Relaxed structures: Im-3m Mo(110) on Fd-3m Si(110)

6 cells of Mo(110) on 2 of Si(110), with [1-1-1] along [001]; the film is strained by −0.4% and −0.4% in the plane and +0.3% along its normal. The learned potential PET-MAD placed the film on the substrate, for up to three pairs of terminations. DFT then relaxed up to 6 Å on each side of the interface, with the rest of the substrate held and the rest of the film rigid, and the same atoms of each slab alone.

The strained slab of Im-3m Mo(110) alone (Mo36), relaxed in r2SCAN+rVV10:
36
Lattice="0 5.431 0 -7.6806 0 0 0 0 24" pbc="T T F"
Mo -4.806 0.669 6.499
Mo -7.366 1.574 6.498
Mo -2.246 2.479 6.499
Mo -4.806 3.384 6.498
Mo -7.366 4.29 6.499
Mo -2.246 5.196 6.498
Mo -0.965 0.67 8.631
Mo -3.525 1.575 8.631
Mo -6.085 2.48 8.631
Mo -0.965 3.385 8.63
Mo -3.525 4.29 8.631
Mo -6.085 5.196 8.63
Mo -4.805 0.67 10.873
Mo -7.365 1.575 10.872
Mo -2.244 2.481 10.873
Mo -4.804 3.385 10.873
Mo -7.364 4.291 10.872
Mo -2.244 5.196 10.872
Mo -0.965 0.67 13.109
Mo -3.525 1.575 13.109
Mo -6.085 2.48 13.109
Mo -0.965 3.385 13.109
Mo -3.525 4.291 13.109
Mo -6.085 5.196 13.109
Mo -4.804 0.671 15.339
Mo -7.364 1.576 15.339
Mo -2.243 2.481 15.339
Mo -4.804 3.386 15.339
Mo -7.364 4.292 15.339
Mo -2.243 5.197 15.339
Mo -0.963 0.669 17.473
Mo -3.524 1.574 17.473
Mo -6.084 2.48 17.473
Mo -0.963 3.385 17.473
Mo -3.524 4.29 17.473
Mo -6.084 5.195 17.473
